Relaxed structures: β-Al0.25In0.5Ga1.25O3/β-In0.25Ga1.75O3 on β-In0.25Ga1.75O3(010)

Each layer is strained to the substrate's lattice, and an alloy is one ordered cell. In a superlattice, the layers' middles were held while the interfaces relaxed.

A superlattice of the two layers (Al3Ga43In10O84), relaxed in r2SCAN:
140
Lattice="5.861 0 0 -2.866 12.1013 0 0 0 21.7824" pbc="T T T"
Ga 4.379 1.041 0.037
In 3.012 4.106 0.016
O 0.131 6.038 0.046
O 0.191 10.044 0.01
O 2.818 10.181 0.02
Ga -1.404 11.028 0.037
O 0.175 1.853 0.09
O 2.736 1.945 0.071
O -1.273 8.097 1.416
Ga 2.985 7.246 1.519
O 1.426 8.25 1.478
O 4.347 0.054 1.589
Al 1.347 1.819 1.601
O 1.499 3.793 1.572
O 4.373 4.008 1.583
Ga 0.048 4.954 1.558
Ga 1.642 10.253 1.58
O -1.374 12.064 1.569
Ga 4.393 1.075 3.133
O 0.214 1.842 3.144
O 2.722 1.935 3.124
In 2.981 4.11 3.131
O 2.932 6.262 3.102
In -0.019 8.008 3.097
O 0.237 10.163 3.139
O 2.854 10.204 3.134
Ga -1.386 11.1 3.142
O 0.133 5.874 3.162
O 4.369 0.108 4.705
Al 1.332 1.812 4.705
O 1.497 3.752 4.705
O 4.34 3.939 4.705
Ga 0.022 4.867 4.705
Ga 2.96 7.196 4.705
O -1.359 8.113 4.705
O 1.474 8.283 4.705
Ga 1.676 10.312 4.705
O -1.373 12.085 4.705
Ga 4.396 1.082 6.273
O 0.213 1.856 6.273
O 2.719 1.922 6.273
In 2.976 4.073 6.273
O 0.099 5.852 6.273
O 2.887 6.21 6.273
In -0.003 8.014 6.273
O 0.245 10.18 6.273
O 2.852 10.245 6.273
Ga -1.376 11.11 6.273
O 4.36 0.081 7.826
Al 1.343 1.817 7.82
O 1.504 3.762 7.839
O 4.338 3.956 7.838
Ga 0.026 4.869 7.834
Ga 2.962 7.21 7.842
Ga 1.667 10.285 7.829
O -1.376 12.078 7.843
O -1.354 8.13 7.856
O 1.462 8.276 7.852
O 0.176 1.861 9.336
Ga 4.374 1.058 9.385
O 2.727 1.943 9.356
In 2.988 4.116 9.41
O 0.127 5.88 9.376
O 2.935 6.268 9.438
O 0.237 10.158 9.407
O 2.842 10.187 9.405
Ga -1.395 11.072 9.388
In -0.022 8.005 9.455
O 4.351 0.065 10.947
Ga 1.304 1.823 10.936
O 1.513 3.848 10.972
O 4.381 3.997 10.957
Ga 0.039 4.972 10.982
Ga 2.981 7.249 11.019
Ga 1.634 10.253 10.957
O -1.378 12.014 10.971
O -1.281 8.107 11.128
O 1.421 8.246 11.066
Ga 4.364 1.028 12.514
O 0.14 1.872 12.507
O 2.743 1.95 12.526
In 3.021 4.107 12.526
O 0.121 6.048 12.495
O 2.926 6.233 12.548
O 0.193 10.041 12.527
O 2.808 10.168 12.518
Ga -1.411 11.002 12.513
Ga -0.005 8.038 12.57
O 4.329 0.019 14.06
Ga 1.318 1.821 14.06
O 1.511 3.884 14.069
O 4.418 4.05 14.066
Ga 0.063 5.051 14.06
Ga 3.002 7.276 14.067
O -1.211 8.076 14.086
O 1.384 8.21 14.066
Ga 1.6 10.209 14.058
O -1.386 11.991 14.069
Ga 4.358 1.012 15.608
O 0.136 1.855 15.608
O 2.746 1.96 15.608
In 3.024 4.144 15.608
O 0.14 6.068 15.608
O 2.957 6.281 15.608
Ga -0.012 8.022 15.608
O 0.187 10.015 15.608
O 2.81 10.109 15.608
Ga -1.423 10.978 15.608
O 4.327 0.004 17.152
Ga 1.319 1.823 17.152
O 1.514 3.886 17.152
O 4.415 4.054 17.152
Ga 0.062 5.051 17.152
Ga 3.004 7.287 17.152
O -1.205 8.083 17.152
O 1.381 8.207 17.152
Ga 1.597 10.189 17.152
O -1.386 11.985 17.152
Ga 4.357 1.015 18.701
O 0.139 1.854 18.707
O 2.746 1.962 18.7
In 3.025 4.133 18.702
O 0.14 6.062 18.706
O 2.951 6.273 18.691
Ga -0.011 8.026 18.69
O 0.185 10.02 18.706
O 2.805 10.126 18.709
Ga -1.424 10.992 18.708
Ga 3.001 7.269 20.239
O -1.206 8.06 20.224
O 1.388 8.215 20.25
O 4.335 0.039 20.264
Ga 1.303 1.825 20.275
O 1.507 3.873 20.252
O 4.413 4.042 20.255
Ga 0.057 5.049 20.257
Ga 1.602 10.219 20.263
O -1.378 12.003 20.25
Ga -0.004 8.036 21.746
O 2.926 6.232 21.768
